Relaxed surfaces of YNiSn3 (I4/mmm)

Miller indices refer to the conventional cell with roughly a = 4.4 Å, c = 24.2 Å. A slab's termination, or an adsorbate's site, needn't be the most stable one. Unless it was free, the lattice is the bulk crystal's, which may come from another functional.

A (112) slab (8 Ni, 24 Sn and 8 Y atoms), relaxed in r2SCAN:
40
Lattice="6.1812 0 0 0 12.4774 0 0 0 25.8683" pbc="T T F"
Ni 0 2.001 8.111
Y 3.091 2.79 8.125
Sn 1.495 9.78 8.125
Sn 4.686 9.78 8.125
Sn 0 4.426 8.382
Sn 1.623 0.142 8.519
Sn 4.558 0.142 8.519
Sn 3.091 5.707 8.856
Y 0 7.269 9.228
Ni 3.091 8.146 9.352
Ni 3.091 1.206 10.619
Y 0 2.067 10.743
Sn 3.091 3.653 11.242
Sn 1.568 9.185 11.177
Sn 4.613 9.185 11.177
Sn 0 4.987 11.601
Sn 1.512 11.967 11.66
Sn 4.669 11.967 11.66
Y 3.091 6.545 12.121
Ni 0 7.427 12.244
Ni 0 0.457 13.624
Y 3.091 1.34 13.747
Sn 1.512 8.394 14.208
Sn 4.669 8.394 14.208
Sn 0 2.898 14.267
Sn 3.091 4.231 14.626
Sn 1.568 11.177 14.692
Sn 4.613 11.177 14.692
Y 0 5.817 15.125
Ni 3.091 6.679 15.249
Ni 3.091 12.215 16.517
Y 0 0.615 16.641
Sn 3.091 2.178 17.012
Sn 1.623 7.743 17.349
Sn 4.558 7.743 17.349
Sn 0 3.458 17.486
Y 3.091 5.094 17.744
Sn 1.495 10.581 17.744
Sn 4.686 10.581 17.744
Ni 0 5.883 17.757

A (001) slab (2 Ni, 6 Sn and 2 Y atoms), relaxed in r2SCAN:
10
Lattice="4.3708 0 0 0 4.3708 0 0 0 24.5336" pbc="T T F"
Sn 2.185 0 7.382
Sn 0 2.185 7.382
Ni 2.185 2.185 9.085
Y 0 0 9.874
Sn 2.185 2.185 11.572
Sn 0 0 12.961
Y 2.185 2.185 14.659
Ni 0 0 15.448
Sn 2.185 0 17.152
Sn 0 2.185 17.152

A (110) slab (8 Ni, 24 Sn and 8 Y atoms), relaxed in r2SCAN with the first 20 atoms held:
40
Lattice="6.1812 0 0 -3.0906 12.0886 0 0 0 26.1172" pbc="T T F"
Sn 1.545 1.428 10.741
Sn 4.636 1.428 10.741
Sn -1.545 10.661 10.741
Sn 1.545 10.661 10.741
Ni 0 2.844 12.286
Y 3.091 3.746 12.286
Sn 0 5.348 12.286
Sn 3.091 6.741 12.286
Y 0 8.343 12.286
Ni 3.091 9.245 12.286
Sn 1.545 1.428 13.831
Sn 4.636 1.428 13.831
Sn -1.545 10.661 13.831
Sn 1.545 10.661 13.831
Ni 3.091 2.844 15.377
Y 0 3.746 15.377
Sn 3.091 5.348 15.377
Sn 0 6.741 15.377
Y 3.091 8.343 15.377
Ni 0 9.245 15.377
Sn 1.516 1.476 7.636
Sn 4.666 1.475 7.638
Sn -1.576 10.614 7.638
Sn 1.575 10.612 7.636
Ni 3.09 2.847 9.251
Y 0 3.751 9.318
Y 3.091 8.337 9.318
Ni 0 9.242 9.251
Sn 3.091 5.346 9.359
Sn -0.001 6.743 9.359
Sn 1.592 1.392 17.011
Sn 4.588 1.392 17.012
Sn -1.498 10.696 17.012
Sn 1.498 10.697 17.011
Ni 0 3.023 17.98
Ni 3.091 9.066 17.98
Y 3.09 3.736 18.219
Y 0 8.352 18.219
Sn 0 5.408 18.321
Sn 3.091 6.681 18.321

A (103) slab (6 Ni, 18 Sn and 6 Y atoms), relaxed in r2SCAN:
30
Lattice="4.3708 0 0 -2.1854 13.752 0 0 0 26.5558" pbc="T T F"
Sn 2.185 11.053 7.902
Y 2.186 3.518 8.123
Sn 0.001 5.891 8.495
Sn 0 1.502 9.003
Ni 0 10.999 8.996
Sn 0 8.642 9.736
Sn 0 13.319 9.773
Ni 0 3.773 10.218
Sn 2.185 5.17 10.659
Y 2.185 10.825 11.106
Y 2.185 2.009 11.633
Sn 2.185 7.756 11.81
Ni 0 8.993 12.465
Sn 0 4.094 12.746
Sn 2.185 13.395 12.869
Sn 0 11.191 13.687
Sn 0 6.74 13.809
Ni 0 1.841 14.091
Sn 2.185 3.078 14.746
Y 2.185 8.825 14.923
Y 2.185 0.009 15.45
Sn 2.186 5.664 15.897
Ni 0 7.061 16.338
Sn 0 2.192 16.82
Sn 2.185 11.267 16.783
Sn 0 9.332 17.553
Ni 2.186 13.587 17.56
Sn -0.001 4.943 18.061
Y 2.185 7.316 18.433
Sn 0 13.533 18.654
